Relaxed surfaces of ZnRuO4 (Cmmm)

Miller indices refer to the conventional cell with roughly a = 6.5 Å, b = 6.4 Å, c = 3.1 Å. A slab's termination, or an adsorbate's site, needn't be the most stable one. Unless it was free, the lattice is the bulk crystal's, which may come from another functional.

A (100) slab (20 O, 5 Ru and 5 Zn atoms), relaxed in r2SCAN:
30
Lattice="3.0901 0 0 0 6.3621 0 0 0 29.787" pbc="T T F"
O 0 0 7.168
Ru 1.545 0 8.313
O 1.545 1.864 8.284
O 1.545 4.499 8.284
Zn 0 3.181 8.526
O 0 0 9.57
O 0 3.181 10.477
Zn 0 0 11.617
O 1.545 1.379 11.652
Ru 1.545 3.181 11.702
O 1.545 4.983 11.652
O 0 3.181 12.925
O 0 0 13.649
Ru 1.545 0 14.894
O 1.545 1.793 14.894
Zn 0 3.181 14.894
O 1.545 4.569 14.894
O 0 0 16.138
O 0 3.181 16.862
O 1.545 1.379 18.135
Ru 1.545 3.181 18.085
O 1.545 4.983 18.135
Zn 0 0 18.17
O 0 3.181 19.31
O 0 0 20.217
Zn 0 3.181 21.261
Ru 1.545 0 21.474
O 1.545 1.864 21.503
O 1.545 4.499 21.503
O 0 0 22.619

A (131) slab (28 O, 7 Ru and 7 Zn atoms), relaxed in r2SCAN:
42
Lattice="5.4822 0 0 2.0475 6.8487 0 0 0 27.3996" pbc="T T F"
O 1.28 0.82 7.097
O 2.626 5.34 8.181
Ru 0.905 0.223 8.61
O 3.624 2.511 8.861
Zn 2.1 3.663 8.907
O 0.788 2.301 9.131
O 4.821 0.344 9.574
O 2.158 0.025 9.854
Ru 4.698 2.338 10.244
Zn 5.779 5.716 10.47
O 1.885 4.586 10.609
O 4.556 4.194 10.745
O 3.022 2.344 11.453
O 5.625 1.875 11.709
Zn 1.921 0.81 12.007
Ru 2.97 4.199 12.049
O 5.631 6.493 12.271
O 2.806 6.137 12.505
O 1.376 4.233 13.168
O 4.076 3.935 13.424
Zn 5.69 2.726 13.7
Ru 6.714 6.151 13.7
O 1.822 1.518 13.975
O 4.522 1.22 14.232
O 5.14 6.165 14.894
O 2.315 5.808 15.129
Ru 2.928 1.254 15.351
Zn 3.978 4.642 15.392
O 5.756 3.578 15.69
O 2.876 3.108 15.946
O 1.342 1.258 16.654
O 4.014 0.867 16.79
Zn 2.167 6.586 16.93
Ru 1.2 3.115 17.156
O 3.74 5.428 17.546
O 6.56 5.108 17.826
O 5.11 3.152 18.268
Zn 3.798 1.789 18.493
O 2.274 2.941 18.538
Ru 4.994 5.23 18.789
O 3.273 0.112 19.219
O 4.618 4.632 20.303

A (110) slab (24 O, 6 Ru and 6 Zn atoms), relaxed in r2SCAN:
36
Lattice="5.4822 0 0 1.9987 5.1049 0 0 0 28.004" pbc="T T F"
O 1.891 1.116 6.333
O 5.469 3.906 6.333
Ru 2.762 0.014 7.271
O 4.04 0.886 8.142
O 3.617 4.339 8.404
Zn 3.683 2.559 9.69
Zn 1.984 5.049 9.69
O 1.955 3.204 10.173
O 3.989 0.852 10.559
O 1.297 0.819 10.823
O 4.976 3.462 10.823
Ru 2.804 0.043 11.747
Ru 1.061 2.594 11.777
O 2.688 1.914 12.53
O 6.502 4.357 12.53
O 5.463 1.857 12.995
O 3.855 4.501 13.12
Zn 0.107 0.053 14.002
Zn 3.829 2.633 14.002
O 2.079 3.289 14.884
O 3.955 0.829 15.009
O 1.248 0.772 15.474
O 4.915 3.433 15.474
Ru 2.875 0.092 16.227
Ru 1.132 2.643 16.257
O 2.638 1.867 17.181
O 6.441 4.329 17.181
O 5.429 1.834 17.445
O 3.98 4.586 17.831
Zn 0.252 0.126 18.314
Zn 3.95 2.741 18.314
O 2.318 3.452 19.6
O 5.378 1.799 19.862
Ru 1.174 2.672 20.733
O 2.045 1.57 21.671
O 5.948 3.884 21.671

A (310) slab (24 O, 6 Ru and 6 Zn atoms), relaxed in r2SCAN with the first 15 atoms held:
36
Lattice="3.0901 0 0 0 10.0727 0 0 0 26.9435" pbc="T T F"
O 0 8.725 11.281
Zn 0 2.062 11.436
O 0 5.472 11.591
O 1.545 0.748 11.88
Ru 1.545 9.121 12.454
O 1.545 7.422 13.028
O 0 2.698 13.317
Zn 0 6.107 13.472
O 0 9.517 13.627
O 1.545 4.793 13.916
Ru 1.545 3.094 14.49
O 1.545 1.394 15.063
O 0 6.743 15.353
Zn 0 0.08 15.507
O 0 3.49 15.662
O 0 0.425 7.055
O 1.545 2.513 7.423
Zn 0 3.318 8.037
Ru 1.545 0.668 8.157
O 1.545 9.021 8.77
O 0 4.711 9.243
O 0 1.279 9.297
Zn 0 7.965 9.501
O 1.545 6.716 9.719
Ru 1.545 5.046 10.467
O 1.545 3.279 10.891
O 1.619 8.846 16.006
Ru 1.341 7.16 16.576
O 1.655 5.501 17.217
O 0.102 0.98 17.38
Zn 0.057 4.095 17.501
O 3.07 7.564 17.69
O 1.574 3.055 18.18
Ru 1.909 1.258 18.667
O 1.514 9.768 19.118
O 0.13 1.699 19.773
